Relaxed structures: P63/mmc Pt2B(10-10) on Fm-3m MgO(100)

2 cells of Pt2B(10-10) on 7 of MgO(100), with [1-210] along [011]; the film is strained by +1.2% and +0.3% in the plane and −1.3% along its normal. The learned potential PET-MAD placed the film on the substrate, for up to three pairs of terminations. DFT then relaxed up to 6 Å on each side of the interface, with the rest of the substrate held and the rest of the film rigid, and the same atoms of each slab alone.

The interface (20 B, 63 Mg, 63 O and 40 Pt atoms), relaxed in r2SCAN+rVV10:
186
Lattice="2.9591 0 0 0 20.7135 0 0 0 43.2" pbc="T T F"
Mg 2.956 0 6.602
O 1.477 1.479 6.586
Mg 2.956 2.959 6.602
O 1.477 4.438 6.586
Mg 2.956 5.918 6.602
O 1.477 7.397 6.586
Mg 2.956 8.877 6.602
O 1.477 10.356 6.586
Mg 2.956 11.836 6.602
O 1.477 13.316 6.586
Mg 2.956 14.795 6.602
O 1.477 16.275 6.586
Mg 2.956 17.754 6.602
O 1.477 19.234 6.586
O 2.956 0 8.709
Mg 1.477 1.479 8.69
O 2.956 2.958 8.709
Mg 1.477 4.439 8.69
O 2.956 5.918 8.709
Mg 1.477 7.397 8.69
O 2.956 8.877 8.709
Mg 1.477 10.357 8.69
O 2.956 11.836 8.709
Mg 1.477 13.316 8.69
O 2.956 14.795 8.709
Mg 1.477 16.275 8.69
O 2.956 17.754 8.709
Mg 1.477 19.234 8.69
Mg 2.957 0 10.785
O 1.478 1.479 10.802
Mg 2.957 2.959 10.785
O 1.478 4.438 10.802
Mg 2.957 5.918 10.785
O 1.478 7.397 10.802
Mg 2.957 8.877 10.785
O 1.478 10.356 10.802
Mg 2.957 11.836 10.785
O 1.478 13.315 10.802
Mg 2.957 14.795 10.785
O 1.478 16.274 10.802
Mg 2.957 17.754 10.785
O 1.478 19.233 10.802
O 0 0 12.885
Mg 1.48 1.48 12.885
O 0 2.959 12.885
Mg 1.48 4.439 12.885
O 0 5.918 12.885
Mg 1.48 7.398 12.885
O 0 8.877 12.885
Mg 1.48 10.357 12.885
O 0 11.836 12.885
Mg 1.48 13.316 12.885
O 0 14.795 12.885
Mg 1.48 16.275 12.885
O 0 17.754 12.885
Mg 1.48 19.234 12.885
Mg 0 0 14.977
O 1.48 1.48 14.977
Mg 0 2.959 14.977
O 1.48 4.439 14.977
Mg 0 5.918 14.977
O 1.48 7.398 14.977
Mg 0 8.877 14.977
O 1.48 10.357 14.977
Mg 0 11.836 14.977
O 1.48 13.316 14.977
Mg 0 14.795 14.977
O 1.48 16.275 14.977
Mg 0 17.754 14.977
O 1.48 19.234 14.977
O 0 0 17.07
Mg 1.48 1.48 17.07
O 0 2.959 17.07
Mg 1.48 4.439 17.07
O 0 5.918 17.07
Mg 1.48 7.398 17.07
O 0 8.877 17.07
Mg 1.48 10.357 17.07
O 0 11.836 17.07
Mg 1.48 13.316 17.07
O 0 14.795 17.07
Mg 1.48 16.275 17.07
O 0 17.754 17.07
Mg 1.48 19.234 17.07
Mg 0 0 19.145
O 1.48 1.487 19.133
O 1.48 19.226 19.132
Mg 0 2.952 19.155
O 1.48 4.456 19.155
Mg 0 5.907 19.184
O 1.48 7.426 19.208
Mg 0 8.873 19.194
O 1.48 10.357 19.218
Mg 0 11.841 19.194
O 1.48 13.287 19.207
Mg 0 14.807 19.183
O 1.48 16.258 19.154
Mg 0 17.761 19.154
O 0 0 21.189
Mg 1.48 1.463 21.223
O 0 2.959 21.221
O 0 17.755 21.22
Mg 1.48 19.25 21.223
Mg 1.48 4.4 21.255
O 0 5.91 21.277
Mg 1.48 7.363 21.319
Mg 1.48 10.357 21.309
Mg 1.48 13.351 21.318
O 0 14.804 21.276
Mg 1.48 16.313 21.255
O 0.001 8.917 21.42
O 0.001 11.796 21.419
Mg 0 -0.001 23.323
O 1.48 1.446 23.261
O 1.48 4.369 23.341
O 1.48 16.345 23.339
O 1.48 19.267 23.26
Mg 0 2.86 23.362
Mg 0.001 5.799 23.422
O 1.48 7.324 23.369
O 1.479 13.391 23.367
Mg 0.001 14.914 23.421
Mg 0.001 17.853 23.36
Mg 0.001 8.692 23.573
Mg 0 12.024 23.571
O 1.483 10.358 23.834
B 1.483 10.359 25.297
Pt 1.493 3.8 25.892
Pt 1.489 6.689 25.924
Pt 1.5 14.032 25.927
Pt 1.498 16.921 25.891
B 1.478 0.005 26
Pt 0.007 9.03 26.342
Pt 0.002 11.691 26.34
Pt 2.957 1.378 26.393
B 0.01 5.237 26.433
B 0.016 15.486 26.433
Pt 2.956 19.345 26.393
B 0.002 10.363 28.124
B 2.958 0.007 28.205
Pt 0.005 3.795 28.246
Pt 0.008 16.933 28.244
Pt 0.004 6.601 28.277
Pt 0.007 14.127 28.281
Pt 1.479 1.38 29.004
B 1.484 5.184 29.008
Pt 1.482 9.003 28.964
Pt 1.481 11.725 28.962
B 1.487 15.545 29.008
Pt 1.478 19.349 29.005
B 1.479 0.009 30.673
Pt 1.479 3.792 30.676
Pt 1.479 6.581 30.672
B 1.479 10.365 30.673
Pt 1.479 14.149 30.676
Pt 1.479 16.938 30.672
Pt 0 1.403 31.484
B 2.958 5.187 31.485
Pt 2.958 8.971 31.484
Pt 0 11.76 31.484
B 2.958 15.543 31.485
Pt 2.958 19.327 31.484
B 0.003 0.004 33.244
Pt 0 3.823 33.191
Pt 2.953 6.551 33.192
B 0.003 10.361 33.244
Pt 0 14.18 33.191
Pt 2.953 16.908 33.192
Pt 1.479 1.43 33.887
Pt 1.483 8.938 33.888
Pt 1.479 11.787 33.887
Pt 1.483 19.295 33.888
B 1.475 5.184 34.058
B 1.475 15.541 34.058
Pt 1.48 3.78 35.819
Pt 1.474 6.549 35.831
Pt 1.48 14.137 35.819
Pt 1.474 16.906 35.831
B 2.958 5.161 36.233
B 2.958 15.517 36.233
Pt 0.002 1.379 36.295
Pt 0.005 8.949 36.298
Pt 0.002 11.736 36.295
Pt 0.005 19.306 36.298
B 1.483 10.344 36.592
B 1.483 20.7 36.592

The strained slab of P63/mmc Pt2B(10-10) alone (20 B and 40 Pt atoms), relaxed in r2SCAN+rVV10:
60
Lattice="2.9591 0 0 0 20.7135 0 0 0 25.6" pbc="T T F"
B 0.011 5.19 7.368
B 0.012 15.546 7.368
B 1.483 0.012 7.644
B 1.482 10.368 7.644
Pt 1.492 3.791 7.662
Pt 1.492 6.589 7.659
Pt 1.493 14.148 7.662
Pt 1.492 16.946 7.659
Pt 0.003 1.375 8.088
Pt 0.002 9.004 8.086
Pt 0.002 11.732 8.088
Pt 0.003 19.361 8.086
B 0.005 0.01 9.858
B 0.005 10.366 9.858
Pt 0.01 3.754 10.03
Pt 0.01 6.622 10.026
Pt 0.01 14.111 10.03
Pt 0.01 16.979 10.026
Pt 1.485 1.365 10.712
B 1.489 5.188 10.668
Pt 1.484 9.011 10.711
Pt 1.484 11.722 10.712
B 1.489 15.545 10.668
Pt 1.485 19.367 10.711
B 1.487 0.01 12.4
Pt 1.487 3.793 12.403
Pt 1.487 6.582 12.399
B 1.487 10.366 12.4
Pt 1.487 14.15 12.403
Pt 1.487 16.939 12.399
Pt 0.009 1.404 13.211
B 0.008 5.188 13.212
Pt 0.007 8.972 13.212
Pt 0.009 11.761 13.211
B 0.008 15.544 13.212
Pt 0.007 19.328 13.212
Pt 0.008 3.824 14.919
Pt 0.002 6.552 14.92
Pt 0.008 14.181 14.919
Pt 0.002 16.909 14.92
B 0.011 0.005 14.972
B 0.011 10.362 14.972
Pt 1.488 1.431 15.615
Pt 1.491 8.94 15.615
Pt 1.488 11.788 15.615
Pt 1.491 19.296 15.615
B 1.484 5.185 15.786
B 1.484 15.542 15.786
Pt 1.488 3.781 17.546
Pt 1.488 14.138 17.546
Pt 1.482 6.551 17.558
Pt 1.482 16.907 17.558
Pt 0.01 1.38 18.023
B 0.007 5.162 17.96
Pt 0.014 8.95 18.026
Pt 0.01 11.737 18.023
B 0.007 15.518 17.96
Pt 0.014 19.307 18.026
B 1.492 10.344 18.32
B 1.492 20.701 18.32
